Relaxed structures from a DFT study of these cases:
- HfCl4 adsorbed on a full inhibitor layer of butanethiol (bound by BuSH + OH* → C4H9S* + H2O; 2.7 per nm²) on amorphous TiO2 with 4.1 OH per nm²
- the reaction O-H* + HfCl4 → O-HfCl3* + HCl at a full inhibitor layer of butanethiol (bound by BuSH + OH* → C4H9S* + H2O; 2.7 per nm²) on amorphous TiO2 with 4.1 OH per nm²
- the reaction [C4H9S]* + HfCl4 → Cl* + [C4H9S]HfCl3 at a full inhibitor layer of butanethiol (bound by BuSH + OH* → C4H9S* + H2O; 2.7 per nm²) on amorphous TiO2 with 4.1 OH per nm²
- HfCl4 adsorbed on a full inhibitor layer of butanethiol (bound by BuSH + OH* → C4H9S* + H2O; 2.7 per nm²), less one molecule per cell, on amorphous TiO2 with 4.1 OH per nm²
- the reaction [C4H9S]* + HfCl4 → Cl* + [C4H9S]HfCl3* at a full inhibitor layer of butanethiol (bound by BuSH + OH* → C4H9S* + H2O; 2.7 per nm²), less one molecule per cell, on amorphous TiO2 with 4.1 OH per nm²
- the reaction O-H* + HfCl4 → O-HfCl3* + HCl at a full inhibitor layer of butanethiol (bound by BuSH + OH* → C4H9S* + H2O; 2.7 per nm²), less one molecule per cell, on amorphous TiO2 with 4.1 OH per nm²

They can include metastable forms and reference structures, such as a clean host or a free molecule. Learned potentials proposed many of the starting structures, and made any amorphous part.

A slab (C12H30O72S3Ti36), relaxed in r2SCAN+rVV10 with the first 47 atoms held:
153
Lattice="13 0 0 -6.5 11.2583 0 0 0 27.5" pbc="T T F"
O 7.145 3.862 6
O -3.152 5.491 6.403
O 4.19 3.112 6.476
O 3.922 0.177 6.751
Ti 8.773 4.061 6.781
O -2.293 8.465 6.923
O 9.6 2.466 7.042
Ti 5.65 3.967 7.069
Ti -2.344 6.75 7.476
Ti 3.905 1.723 7.724
O 5.365 5.664 7.66
Ti -2.189 10.043 7.885
O -0.652 6.258 7.987
Ti 9.406 1.253 8.396
O 8.118 4.448 8.43
O 4.618 8.38 8.356
O 4.009 11.092 8.418
O 5.609 2.754 8.466
O 7.615 0.843 8.588
O 2.293 1.978 8.579
O -0.467 9.516 8.633
O -3.709 9.711 8.83
Ti 5.281 6.845 9.042
O 4.681 0.531 9.054
O -3.212 6.684 9.059
O 7.301 7.459 9.077
O 1.489 4.777 9.332
O 6.505 10.214 9.357
Ti 4.756 9.804 9.48
Ti 6.247 1.338 9.596
Ti 8.244 5.801 9.605
Ti 0.101 5.889 9.558
Ti -5.105 9.102 9.731
O 9.809 2.031 9.945
O 3.756 6.204 9.909
Ti 1.299 1.832 10.098
Ti 0.307 9.35 10.187
O 2.165 9.78 10.227
O -0.526 1.768 10.281
O 6.402 5.481 10.282
O 0.693 7.411 10.531
Ti 2.87 4.807 10.566
O -1.097 5.112 10.661
O 4.293 3.589 10.766
O 5.373 8.192 10.752
O -0.17 11.157 10.923
O 1.778 0.325 10.963
O 6.787 2.583 11.074
Ti 10.989 1.413 11.192
O 8.912 5.043 11.157
O 4.381 10.722 11.248
O 1.804 3.09 11.328
O -1.356 8.967 11.326
O -4.421 8.722 11.43
Ti 5.8 4.266 11.45
Ti -2.442 4.93 11.836
Ti 2.675 10.134 11.947
O 1.956 5.519 12.104
O 8.783 0.709 12.186
O 10.702 3.035 12.164
O 4.673 5.625 12.335
Ti 1.533 7.313 12.29
O 3.142 8.158 12.347
Ti -2.869 8.558 12.299
Ti 5.083 7.539 12.383
O 0.952 9.346 12.442
O -2.416 6.758 12.512
Ti 2.176 0.09 12.73
Ti 7.451 1.838 12.671
Ti -0.741 10.399 12.664
O -2.701 10.543 12.744
O 6.813 6.973 12.981
O 11.931 1.156 13.075
Ti 1.889 3.419 13.204
O 6.27 3.92 13.336
O 6.221 0.773 13.438
O 2.252 1.666 13.537
O 5.526 9.007 13.49
O -5.535 10.344 13.659
O -2.135 4.751 13.776
Ti -1.446 2.974 13.887
O 0.569 6.941 13.891
O 0.282 3.624 13.952
H 0.302 6.014 14.008
O -3.728 8.182 14.048
Ti 7.346 8.322 14.016
Ti 5.526 10.845 14.001
O 8.334 2.649 14.103
O -1.034 9.311 14.145
O 3.588 10.533 14.098
O 3.222 4.091 14.245
Ti 4.744 5.034 14.166
Ti -2.855 6.432 14.408
O 4.295 6.79 14.553
H 7.064 0.343 14.965
Ti 7.458 4.235 15.03
O 8.612 5.596 14.982
H 4.481 1.821 15.379
O 10.697 2.431 15.355
Ti -0.276 8.266 15.383
H -3.776 11.184 15.359
O 7.867 0.338 15.517
O -1.559 6.86 15.516
O 5.921 4.982 15.616
O 1.464 8.879 15.565
O 6.783 7.937 15.681
Ti 2.787 10.08 15.685
Ti 8.973 1.898 15.784
S -0.247 0.437 16.051
Ti 5.031 7.504 16.087
H 2.148 2.214 16.197
C 2.55 0.108 16.422
C 4.276 1.935 16.449
H 0.461 4.299 16.368
O 4.133 9.026 16.379
O 8.054 3.224 16.506
H 4.494 2.967 16.733
H 1.881 6.412 16.743
H -5.413 9.771 16.654
C 2.83 1.564 16.754
C -5.315 10.84 16.834
O 9.754 0.382 16.875
H -3.133 8.461 16.88
H -3.207 10.75 16.937
H 10.72 0.414 17.034
H 4.968 1.283 16.992
C 0.382 4.201 17.453
S -0.878 9.089 17.473
H 8.499 6.56 17.589
H 0.264 3.139 17.674
H 2.62 1.736 17.817
H 2.506 4.258 17.828
H -0.532 4.713 17.765
C 1.767 6.276 17.828
C -2.57 8.467 17.816
H -2.034 6.393 17.878
H -5.479 11.01 17.902
S 4.565 6.293 17.986
C 1.605 4.795 18.138
H 0.855 6.812 18.12
H 2.925 8.026 18.386
C 2.936 6.947 18.537
C -2.617 7.099 18.474
H -3.03 9.213 18.47
C 8.945 6.596 18.59
H 9.446 4.492 18.673
H 1.524 4.666 19.224
C 8.86 5.221 19.237
H 8.346 7.314 19.162
H 7.83 4.86 19.267
H -2.149 7.148 19.462
H 2.891 6.753 19.611
H 9.244 5.242 20.26

A slab (C12H30O72S3Ti36), relaxed in r2SCAN+rVV10 with the first 47 atoms held:
153
Lattice="13 0 0 -6.5 11.2583 0 0 0 27.5" pbc="T T F"
O 7.145 3.862 6
O -3.152 5.491 6.403
O 4.19 3.112 6.476
O 3.922 0.177 6.751
Ti 8.773 4.061 6.781
O -2.293 8.465 6.923
O 9.6 2.466 7.042
Ti 5.65 3.967 7.069
Ti -2.344 6.75 7.476
Ti 3.905 1.723 7.724
O 5.365 5.664 7.66
Ti -2.189 10.043 7.885
O -0.652 6.258 7.987
Ti 9.406 1.253 8.396
O 8.118 4.448 8.43
O 4.618 8.38 8.356
O 4.009 11.092 8.418
O 5.609 2.754 8.466
O 7.615 0.843 8.588
O 2.293 1.978 8.579
O -0.467 9.516 8.633
O -3.709 9.711 8.83
Ti 5.281 6.845 9.042
O 4.681 0.531 9.054
O -3.212 6.684 9.059
O 7.301 7.459 9.077
O 1.489 4.777 9.332
O 6.505 10.214 9.357
Ti 4.756 9.804 9.48
Ti 6.247 1.338 9.596
Ti 8.244 5.801 9.605
Ti 0.101 5.889 9.558
Ti -5.105 9.102 9.731
O 9.809 2.031 9.945
O 3.756 6.204 9.909
Ti 1.299 1.832 10.098
Ti 0.307 9.35 10.187
O 2.165 9.78 10.227
O -0.526 1.768 10.281
O 6.402 5.481 10.282
O 0.693 7.411 10.531
Ti 2.87 4.807 10.566
O -1.097 5.112 10.661
O 4.293 3.589 10.766
O 5.373 8.192 10.752
O -0.17 11.157 10.923
O 1.778 0.325 10.963
O 6.79 2.546 11.12
Ti 10.978 1.436 11.205
O 8.885 5.031 11.155
O -1.394 8.986 11.23
O 1.81 3.086 11.327
O 4.396 10.739 11.267
Ti 5.826 4.216 11.424
O -4.395 8.842 11.452
Ti -2.461 4.966 11.82
Ti 2.662 10.172 11.951
O 1.951 5.51 12.097
O 8.801 0.746 12.187
O 10.679 3.069 12.151
O 4.678 5.578 12.31
Ti 1.531 7.303 12.277
O 3.126 8.132 12.307
Ti -2.8 8.624 12.311
Ti 5.069 7.491 12.355
O 0.928 9.356 12.433
O -2.482 6.791 12.484
Ti -0.709 10.479 12.631
Ti 2.146 0.066 12.722
O -2.665 10.669 12.729
Ti 7.501 1.88 12.808
O 6.805 6.964 12.965
O 11.869 1.191 13.159
Ti 1.842 3.4 13.193
O 6.249 3.861 13.351
O 6.336 0.699 13.541
O 5.484 8.96 13.46
O 2.121 1.64 13.555
O -5.606 10.378 13.685
O -2.172 4.808 13.754
Ti -1.509 3.043 13.892
O 0.232 3.675 13.938
O 0.56 6.879 13.882
O -1.233 9.082 13.874
O 3.499 10.391 13.942
Ti 5.44 10.783 13.914
H 0.305 5.947 13.982
Ti 7.304 8.322 14.017
Ti 4.712 4.98 14.113
O -3.792 8.196 14.058
O 8.344 2.657 14.221
O 3.206 4.011 14.221
Ti -2.93 6.481 14.384
O 4.226 6.724 14.495
Ti 7.435 4.233 15.031
O 8.59 5.587 14.961
Ti -0.388 8.244 15.194
O 1.38 8.939 15.319
H 0.311 1.736 15.363
O 10.745 2.609 15.453
O -1.622 6.888 15.522
Ti 2.846 9.845 15.548
H 4.225 1.462 15.618
O 5.879 5.095 15.578
O 6.748 7.879 15.667
H 2.096 0.176 15.866
Ti 5.066 7.246 16.058
O 8.499 0.273 16.185
H 2.254 2.825 16.243
S 5.626 11.034 16.218
H 7.54 0.151 16.289
C 0.279 1.21 16.315
Ti 9.189 2.141 16.319
O 4.01 8.726 16.359
O 7.927 3.365 16.591
H 0.394 5.037 16.596
H -3.199 9.526 16.578
C 1.691 0.785 16.679
C 4.055 1.743 16.663
C 2.577 2.016 16.905
H 4.657 2.629 16.884
H -0.146 1.895 17.05
H 1.991 6.972 17.148
S -0.861 9.383 17.172
H 4.423 0.924 17.287
H -2.78 7.967 17.288
C -2.652 9.046 17.395
H 1.679 0.153 17.57
C 0.192 5.03 17.673
H 2.422 2.381 17.926
H -0.204 4.044 17.924
H -0.599 5.76 17.861
O 9.854 1.953 17.98
S 4.649 6.133 18.041
H -5.218 9.291 18.029
H 10.609 1.403 18.213
H 2.25 4.659 18.191
C 1.935 6.778 18.227
C 1.451 5.353 18.464
H 1.201 7.487 18.629
C -3.19 9.497 18.741
C 3.293 7.074 18.848
H 3.534 8.134 18.797
H -3.133 10.588 18.824
C -4.633 9.024 18.917
H 8.353 7.93 18.957
H 1.267 5.214 19.535
H -2.565 9.093 19.544
H 3.311 6.77 19.898
H -5.341 10.689 20.113
C -5.294 9.598 20.161
H 6.688 9.222 20.277
H -4.736 9.335 21.063

A slab (C12Cl4H30HfO72S3Ti36), relaxed in r2SCAN+rVV10 with the first 47 atoms held:
158
Lattice="13 0 0 -6.5 11.2583 0 0 0 27.5" pbc="T T F"
O 7.145 3.862 6
O -3.152 5.491 6.403
O 4.19 3.112 6.476
O 3.922 0.177 6.751
Ti 8.773 4.061 6.781
O -2.293 8.465 6.923
O 9.6 2.466 7.042
Ti 5.65 3.967 7.069
Ti -2.344 6.75 7.476
Ti 3.905 1.723 7.724
O 5.365 5.664 7.66
Ti -2.189 10.043 7.885
O -0.652 6.258 7.987
Ti 9.406 1.253 8.396
O 8.118 4.448 8.43
O 4.618 8.38 8.356
O 4.009 11.092 8.418
O 5.609 2.754 8.466
O 7.615 0.843 8.588
O 2.293 1.978 8.579
O -0.467 9.516 8.633
O -3.709 9.711 8.83
Ti 5.281 6.845 9.042
O 4.681 0.531 9.054
O -3.212 6.684 9.059
O 7.301 7.459 9.077
O 1.489 4.777 9.332
O 6.505 10.214 9.357
Ti 4.756 9.804 9.48
Ti 6.247 1.338 9.596
Ti 8.244 5.801 9.605
Ti 0.101 5.889 9.558
Ti -5.105 9.102 9.731
O 9.809 2.031 9.945
O 3.756 6.204 9.909
Ti 1.299 1.832 10.098
Ti 0.307 9.35 10.187
O 2.165 9.78 10.227
O -0.526 1.768 10.281
O 6.402 5.481 10.282
O 0.693 7.411 10.531
Ti 2.87 4.807 10.566
O -1.097 5.112 10.661
O 4.293 3.589 10.766
O 5.373 8.192 10.752
O -0.17 11.157 10.923
O 1.778 0.325 10.963
O 6.774 2.555 11.145
Ti 10.99 1.428 11.194
O 8.901 5.051 11.162
O 4.372 10.741 11.247
O 1.807 3.091 11.323
O -1.395 8.971 11.252
Ti 5.809 4.242 11.438
O -4.386 8.794 11.445
Ti -2.449 4.964 11.838
Ti 2.671 10.146 11.95
O 1.948 5.52 12.093
O 8.774 0.736 12.219
O 10.674 3.06 12.153
O 4.647 5.591 12.297
Ti 1.527 7.31 12.282
O 3.122 8.165 12.305
Ti -2.811 8.595 12.335
Ti 5.075 7.523 12.372
O 0.922 9.345 12.414
O -2.439 6.769 12.534
Ti -0.72 10.437 12.641
Ti 2.165 0.072 12.726
O -2.677 10.631 12.72
Ti 7.465 1.842 12.788
O 6.772 6.935 13.007
O 11.953 1.201 13.051
Ti 1.873 3.397 13.193
O 6.222 3.912 13.386
O 5.529 9.006 13.418
O 6.282 0.711 13.509
O 2.215 1.652 13.541
O -5.553 10.366 13.71
Ti -1.441 2.999 13.846
O -2.137 4.767 13.783
O 0.277 3.653 13.946
O 0.574 6.875 13.896
O -1.229 9.102 13.917
Ti 5.512 10.839 13.922
H 0.322 5.941 13.996
Ti 7.291 8.305 14.048
O 3.584 10.49 13.977
Ti 4.664 5.065 14.114
O -3.802 8.14 14.078
O 3.187 4.072 14.247
O 8.263 2.618 14.3
Ti -2.913 6.44 14.426
O 4.198 6.83 14.43
Ti 7.312 4.27 15.04
O 8.586 5.495 14.954
Ti -0.339 8.239 15.22
O 1.37 9.058 15.188
O 10.725 2.41 15.317
O -1.621 6.888 15.549
H 4.187 2.137 15.604
O 5.835 5.193 15.583
Ti 2.834 9.95 15.561
O 6.676 7.925 15.683
H 1.768 1.492 15.86
H -2.91 10.993 15.932
Ti 9.093 2.08 16.006
S 12.368 0.144 16.126
Ti 4.94 7.326 16.051
H -5.067 10.148 16.082
O 8.822 0.334 16.342
H -0.429 4.534 16.403
O 3.95 8.8 16.407
H 5.417 1.282 16.551
C 4.383 1.634 16.555
O 7.671 3.276 16.629
H 1.375 6.42 16.634
C 3.43 0.461 16.74
C 1.962 0.882 16.745
C -5.464 10.927 16.729
H 1.973 4.143 17.218
S -0.589 9.247 17.282
H 4.282 2.371 17.354
H -0.248 3.076 17.373
C -0.181 4.167 17.402
H 1.746 1.512 17.613
H -2.942 8.799 17.572
C 1.353 6.146 17.701
H -5.608 10.491 17.719
H -2.83 11.192 17.667
O 9.688 2.672 17.778
C 1.206 4.634 17.824
S 4.141 6.004 17.754
H 7.988 0.407 17.925
H -0.95 4.547 18.081
H 0.475 6.638 18.137
H -1.95 7.453 18.125
C -2.043 8.541 18.139
H 10.519 2.431 18.2
Cl 8.345 5.959 18.173
H 2.616 7.815 18.267
C 2.582 6.732 18.383
Hf 8.052 3.698 18.681
H 1.399 4.339 18.861
Cl 7.43 0.892 19.015
H 2.562 6.502 19.451
H -2.168 10.165 19.548
C -2.119 9.07 19.562
Cl 5.927 3.709 19.659
H -4.233 8.726 19.76
H -1.194 8.816 20.091
C -3.317 8.509 20.321
H -3.243 7.418 20.36
Cl 9.404 3.616 20.619
C -3.424 9.074 21.729
H -3.524 10.162 21.71
H -4.286 8.665 22.256
H -2.533 8.836 22.315

A slab (C12Cl3H29HfO72S3Ti36), relaxed in r2SCAN+rVV10 with the first 47 atoms held:
156
Lattice="13 0 0 -6.5 11.2583 0 0 0 27.5" pbc="T T F"
O 7.145 3.862 6
O -3.152 5.491 6.403
O 4.19 3.112 6.476
O 3.922 0.177 6.751
Ti 8.773 4.061 6.781
O -2.293 8.465 6.923
O 9.6 2.466 7.042
Ti 5.65 3.967 7.069
Ti -2.344 6.75 7.476
Ti 3.905 1.723 7.724
O 5.365 5.664 7.66
Ti -2.189 10.043 7.885
O -0.652 6.258 7.987
Ti 9.406 1.253 8.396
O 8.118 4.448 8.43
O 4.618 8.38 8.356
O 4.009 11.092 8.418
O 5.609 2.754 8.466
O 7.615 0.843 8.588
O 2.293 1.978 8.579
O -0.467 9.516 8.633
O -3.709 9.711 8.83
Ti 5.281 6.845 9.042
O 4.681 0.531 9.054
O -3.212 6.684 9.059
O 7.301 7.459 9.077
O 1.489 4.777 9.332
O 6.505 10.214 9.357
Ti 4.756 9.804 9.48
Ti 6.247 1.338 9.596
Ti 8.244 5.801 9.605
Ti 0.101 5.889 9.558
Ti -5.105 9.102 9.731
O 9.809 2.031 9.945
O 3.756 6.204 9.909
Ti 1.299 1.832 10.098
Ti 0.307 9.35 10.187
O 2.165 9.78 10.227
O -0.526 1.768 10.281
O 6.402 5.481 10.282
O 0.693 7.411 10.531
Ti 2.87 4.807 10.566
O -1.097 5.112 10.661
O 4.293 3.589 10.766
O 5.373 8.192 10.752
O -0.17 11.157 10.923
O 1.778 0.325 10.963
O 6.777 2.551 11.139
Ti 10.988 1.433 11.197
O 8.903 5.055 11.164
O 4.372 10.747 11.247
O 1.808 3.089 11.324
O -1.393 8.977 11.253
Ti 5.814 4.236 11.433
O -4.395 8.798 11.447
Ti -2.446 4.966 11.839
Ti 2.668 10.15 11.956
O 1.947 5.518 12.094
O 8.765 0.734 12.232
O 10.665 3.064 12.165
O 4.647 5.581 12.3
Ti 1.524 7.307 12.285
O 3.121 8.154 12.307
Ti -2.816 8.604 12.329
Ti 5.07 7.514 12.364
O 0.924 9.346 12.416
O -2.43 6.779 12.523
Ti -0.72 10.436 12.642
Ti 2.159 0.066 12.726
O -2.681 10.629 12.72
Ti 7.453 1.847 12.797
O 6.771 6.923 13.001
O 11.928 1.204 13.07
Ti 1.873 3.393 13.195
O 6.248 3.903 13.367
O 5.533 8.991 13.404
O 6.261 0.722 13.503
O 2.21 1.646 13.54
O -5.563 10.364 13.707
O -2.125 4.781 13.782
Ti -1.449 3.004 13.864
O 0.273 3.64 13.948
O 0.569 6.879 13.899
O -1.222 9.112 13.925
Ti 5.5 10.825 13.911
H 0.306 5.949 13.995
Ti 7.289 8.296 14.036
O 3.586 10.45 13.963
Ti 4.673 5.05 14.112
O -3.797 8.157 14.068
O 3.196 4.055 14.245
O 8.25 2.601 14.329
Ti -2.892 6.465 14.412
O 4.198 6.802 14.458
O 8.593 5.542 14.923
Ti 7.351 4.29 15.013
Ti -0.334 8.256 15.235
O 1.376 9.047 15.199
O 10.725 2.468 15.367
O 5.854 5.163 15.573
O -1.615 6.899 15.556
Ti 2.848 9.932 15.567
H 4.187 2.101 15.665
O 6.667 7.924 15.67
H 1.754 1.446 15.831
Ti 9.098 2.064 16.029
S 12.326 0.111 16.124
Ti 4.951 7.301 16.075
H -5.096 10.133 16.093
H -2.902 10.982 16.081
O 8.851 0.33 16.262
H -0.362 4.652 16.355
O 3.947 8.758 16.431
O 7.796 3.401 16.644
C 4.32 1.665 16.66
H 1.478 6.483 16.713
C -5.503 10.911 16.734
C 3.378 0.481 16.846
C 1.907 0.877 16.75
H 5.359 1.344 16.762
H -0.229 3.137 17.245
H 2.022 4.159 17.16
C -0.132 4.223 17.333
S -0.598 9.254 17.301
H 4.136 2.451 17.398
H 1.633 1.539 17.578
H -2.961 8.859 17.598
H -5.648 10.479 17.727
H 3.573 0.001 17.81
C 1.262 4.631 17.791
S 4.243 5.953 17.817
C 1.447 6.144 17.76
O 9.648 2.537 17.896
H -0.895 4.583 18.03
Cl 8.033 6.2 18.122
H -2.002 7.466 18.097
C -2.064 8.555 18.145
H 0.579 6.63 18.221
H 10.483 2.302 18.311
H 2.741 7.746 18.431
C 2.686 6.659 18.479
Hf 8.275 3.927 18.612
H 1.44 4.268 18.811
H 2.658 6.363 19.531
C -2.107 9.043 19.586
H -2.059 10.138 19.604
Cl 6.443 3.002 19.676
H -4.245 8.912 19.772
H -1.213 8.693 20.111
H -3.398 7.479 20.309
C -3.358 8.573 20.32
Cl 9.843 4.215 20.365
C -3.409 9.079 21.755
H -3.387 10.172 21.788
H -4.315 8.747 22.262
H -2.553 8.715 22.328

A slab (C12H30O72S3Ti36), relaxed in r2SCAN+rVV10 with the first 47 atoms held:
153
Lattice="13 0 0 -6.5 11.2583 0 0 0 27.5" pbc="T T F"
O 7.145 3.862 6
O -3.152 5.491 6.403
O 4.19 3.112 6.476
O 3.922 0.177 6.751
Ti 8.773 4.061 6.781
O -2.293 8.465 6.923
O 9.6 2.466 7.042
Ti 5.65 3.967 7.069
Ti -2.344 6.75 7.476
Ti 3.905 1.723 7.724
O 5.365 5.664 7.66
Ti -2.189 10.043 7.885
O -0.652 6.258 7.987
Ti 9.406 1.253 8.396
O 8.118 4.448 8.43
O 4.618 8.38 8.356
O 4.009 11.092 8.418
O 5.609 2.754 8.466
O 7.615 0.843 8.588
O 2.293 1.978 8.579
O -0.467 9.516 8.633
O -3.709 9.711 8.83
Ti 5.281 6.845 9.042
O 4.681 0.531 9.054
O -3.212 6.684 9.059
O 7.301 7.459 9.077
O 1.489 4.777 9.332
O 6.505 10.214 9.357
Ti 4.756 9.804 9.48
Ti 6.247 1.338 9.596
Ti 8.244 5.801 9.605
Ti 0.101 5.889 9.558
Ti -5.105 9.102 9.731
O 9.809 2.031 9.945
O 3.756 6.204 9.909
Ti 1.299 1.832 10.098
Ti 0.307 9.35 10.187
O 2.165 9.78 10.227
O -0.526 1.768 10.281
O 6.402 5.481 10.282
O 0.693 7.411 10.531
Ti 2.87 4.807 10.566
O -1.097 5.112 10.661
O 4.293 3.589 10.766
O 5.373 8.192 10.752
O -0.17 11.157 10.923
O 1.778 0.325 10.963
O 6.787 2.582 11.074
Ti 10.989 1.413 11.192
O 8.911 5.044 11.157
O 1.803 3.089 11.332
O -1.358 8.969 11.32
O 4.382 10.722 11.25
Ti 5.8 4.266 11.45
O -4.418 8.723 11.429
Ti -2.442 4.931 11.836
Ti 2.676 10.133 11.946
O 1.957 5.523 12.101
O 8.784 0.709 12.187
O 10.702 3.035 12.163
O 4.672 5.623 12.335
Ti 1.533 7.312 12.29
O 3.141 8.16 12.348
Ti -2.866 8.559 12.3
Ti 5.083 7.538 12.384
O 0.951 9.347 12.443
O -2.414 6.758 12.513
Ti 2.176 0.088 12.73
Ti 7.452 1.837 12.671
Ti -0.738 10.399 12.663
O -2.701 10.546 12.739
O 6.811 6.97 12.981
O 11.931 1.156 13.075
Ti 1.889 3.411 13.208
O 6.269 3.919 13.337
O 6.222 0.771 13.441
O 2.249 1.661 13.545
O 5.526 9.006 13.491
O -5.535 10.342 13.657
O -2.138 4.75 13.776
Ti -1.448 2.975 13.887
O 0.569 6.937 13.891
O 0.28 3.623 13.954
H 0.301 6.01 14.003
O -3.73 8.18 14.049
Ti 7.345 8.319 14.017
Ti 5.526 10.845 14
O 8.333 2.648 14.104
O -1.045 9.298 14.132
O 3.589 10.532 14.099
O 3.22 4.089 14.245
Ti 4.742 5.033 14.164
Ti -2.857 6.432 14.407
O 4.292 6.789 14.551
H 7.063 0.344 14.969
Ti 7.457 4.235 15.031
O 8.611 5.595 14.984
H 4.479 1.818 15.384
O 10.697 2.431 15.357
Ti -0.281 8.264 15.376
H -3.777 11.187 15.358
O 7.866 0.339 15.521
O -1.561 6.857 15.516
O 5.92 4.984 15.615
O 1.458 8.883 15.556
O 6.781 7.935 15.683
Ti 2.784 10.08 15.684
Ti 8.973 1.899 15.786
S -0.247 0.431 16.051
Ti 5.027 7.502 16.086
H 2.151 2.211 16.217
C 2.55 0.102 16.423
H 0.41 4.334 16.375
O 4.124 9.021 16.381
C 4.28 1.926 16.455
O 8.053 3.225 16.507
H -5.411 9.765 16.649
H 4.5 2.956 16.743
H 1.863 6.427 16.744
C 2.834 1.555 16.765
C -5.315 10.833 16.833
O 9.753 0.383 16.876
H -3.139 8.452 16.892
H -3.207 10.738 16.932
H 10.718 0.416 17.035
H 4.973 1.27 16.99
C 0.373 4.2 17.46
S -0.881 9.097 17.462
H 8.52 6.536 17.608
H 0.276 3.13 17.651
H 2.631 1.718 17.831
H 2.507 4.262 17.772
H -0.535 4.689 17.821
C 1.76 6.275 17.828
C -2.564 8.458 17.821
H -2.002 6.392 17.862
H -5.48 10.999 17.901
S 4.559 6.29 17.982
C 1.613 4.788 18.118
H 0.847 6.8 18.136
H 2.92 8.024 18.385
C 2.931 6.945 18.535
C -2.588 7.085 18.47
H -3.023 9.196 18.486
H 9.521 4.462 18.626
C 8.984 6.558 18.601
H 1.565 4.64 19.203
C 8.935 5.168 19.219
H 8.385 7.254 19.2
H 7.914 4.789 19.263
H -2.108 7.133 19.453
H 2.887 6.75 19.609
H 9.342 5.174 20.233

A slab (C12Cl4H30HfO72S3Ti36), relaxed in r2SCAN+rVV10 with the first 47 atoms held:
158
Lattice="13 0 0 -6.5 11.2583 0 0 0 27.5" pbc="T T F"
O 7.145 3.862 6
O -3.152 5.491 6.403
O 4.19 3.112 6.476
O 3.922 0.177 6.751
Ti 8.773 4.061 6.781
O -2.293 8.465 6.923
O 9.6 2.466 7.042
Ti 5.65 3.967 7.069
Ti -2.344 6.75 7.476
Ti 3.905 1.723 7.724
O 5.365 5.664 7.66
Ti -2.189 10.043 7.885
O -0.652 6.258 7.987
Ti 9.406 1.253 8.396
O 8.118 4.448 8.43
O 4.618 8.38 8.356
O 4.009 11.092 8.418
O 5.609 2.754 8.466
O 7.615 0.843 8.588
O 2.293 1.978 8.579
O -0.467 9.516 8.633
O -3.709 9.711 8.83
Ti 5.281 6.845 9.042
O 4.681 0.531 9.054
O -3.212 6.684 9.059
O 7.301 7.459 9.077
O 1.489 4.777 9.332
O 6.505 10.214 9.357
Ti 4.756 9.804 9.48
Ti 6.247 1.338 9.596
Ti 8.244 5.801 9.605
Ti 0.101 5.889 9.558
Ti -5.105 9.102 9.731
O 9.809 2.031 9.945
O 3.756 6.204 9.909
Ti 1.299 1.832 10.098
Ti 0.307 9.35 10.187
O 2.165 9.78 10.227
O -0.526 1.768 10.281
O 6.402 5.481 10.282
O 0.693 7.411 10.531
Ti 2.87 4.807 10.566
O -1.097 5.112 10.661
O 4.293 3.589 10.766
O 5.373 8.192 10.752
O -0.17 11.157 10.923
O 1.778 0.325 10.963
O 6.782 2.578 11.126
Ti 10.992 1.409 11.201
O 8.898 5.04 11.156
O 4.373 10.719 11.244
O 1.801 3.09 11.334
O -1.351 8.966 11.306
O -4.423 8.721 11.432
Ti 5.794 4.273 11.463
Ti -2.449 4.924 11.825
Ti 2.677 10.097 11.92
O 1.956 5.52 12.099
O 10.692 3.031 12.159
O 8.831 0.672 12.263
O 4.651 5.637 12.336
Ti 1.534 7.315 12.282
O 3.141 8.173 12.35
Ti -2.857 8.56 12.284
Ti 5.1 7.57 12.386
O 0.95 9.332 12.425
O -2.411 6.758 12.487
Ti 2.198 0.115 12.736
Ti 7.496 1.81 12.701
Ti -0.733 10.401 12.673
O -2.683 10.557 12.721
O 6.809 6.981 12.942
O 11.898 1.157 13.106
Ti 1.89 3.433 13.212
O 6.21 3.966 13.408
O 5.558 9.076 13.394
O 6.278 0.739 13.473
O 2.279 1.693 13.552
O -2.135 4.756 13.749
O -5.483 10.367 13.671
Ti -1.444 2.973 13.886
O 0.588 6.932 13.884
Ti 7.371 8.36 13.945
O 0.284 3.635 13.957
H 0.287 6.014 13.988
O -3.705 8.175 14.032
O 8.295 2.674 14.139
Ti 4.729 5.073 14.149
O -1.034 9.298 14.126
Ti 5.537 10.861 14.078
O 3.212 4.139 14.267
Ti -2.844 6.431 14.384
O 3.706 10.519 14.428
O 4.302 6.874 14.558
O 8.62 5.577 14.974
H 7.136 0.287 15.078
Ti 7.421 4.281 15.076
H 4.553 1.631 15.212
O 10.69 2.512 15.368
Ti -0.244 8.261 15.356
H -3.704 10.992 15.363
O -1.513 6.833 15.451
O 1.498 8.94 15.498
O 7.925 0.341 15.643
O 5.904 5.203 15.645
O 6.768 7.967 15.566
Ti 8.987 1.945 15.842
H 2.012 6.383 15.933
Ti 2.807 10.067 15.969
S -0.158 0.44 16.081
Ti 5.121 7.287 16.124
H 2.301 2.064 16.189
C 4.43 1.741 16.294
C -3.861 11.219 16.422
O 8.01 3.274 16.53
H 4.686 2.768 16.571
H 0.247 4.857 16.633
C 3.003 1.408 16.71
H 1.787 4.018 16.709
O 4.216 8.861 16.65
H -5.423 9.731 16.718
H 5.145 1.074 16.784
O 9.844 0.555 16.949
C -5.252 10.797 16.863
C 1.9 6.143 16.991
H -3.167 8.018 16.978
H -3.158 10.567 16.953
H 10.805 0.621 17.117
C 1.198 4.808 17.183
S -0.99 8.982 17.421
H 1.343 6.947 17.482
S 3.594 6.115 17.72
H 2.88 1.602 17.781
H -1.643 6.142 17.769
H 8.834 5.946 17.858
C -2.529 8.092 17.863
H -5.398 11.007 17.925
H -0.737 3.124 18.172
H 0.796 2.3 18.404
H 10.222 3.967 18.432
Cl 6.28 7.334 18.393
C -2.255 6.722 18.465
Cl 1.99 9.584 18.463
C 0.914 4.452 18.637
H -3.04 8.735 18.585
C 0.18 3.125 18.766
C 9.456 5.962 18.76
Hf 4.113 8.508 18.846
H 0.322 5.255 19.091
H 1.855 4.414 19.194
C 9.715 4.534 19.217
H 8.784 4.016 19.45
H -1.667 6.842 19.381
Cl 5.298 10.465 19.42
H 8.879 6.499 19.518
H -0.091 2.911 19.801
H 10.351 4.507 20.105
Cl 3.587 7.668 20.955
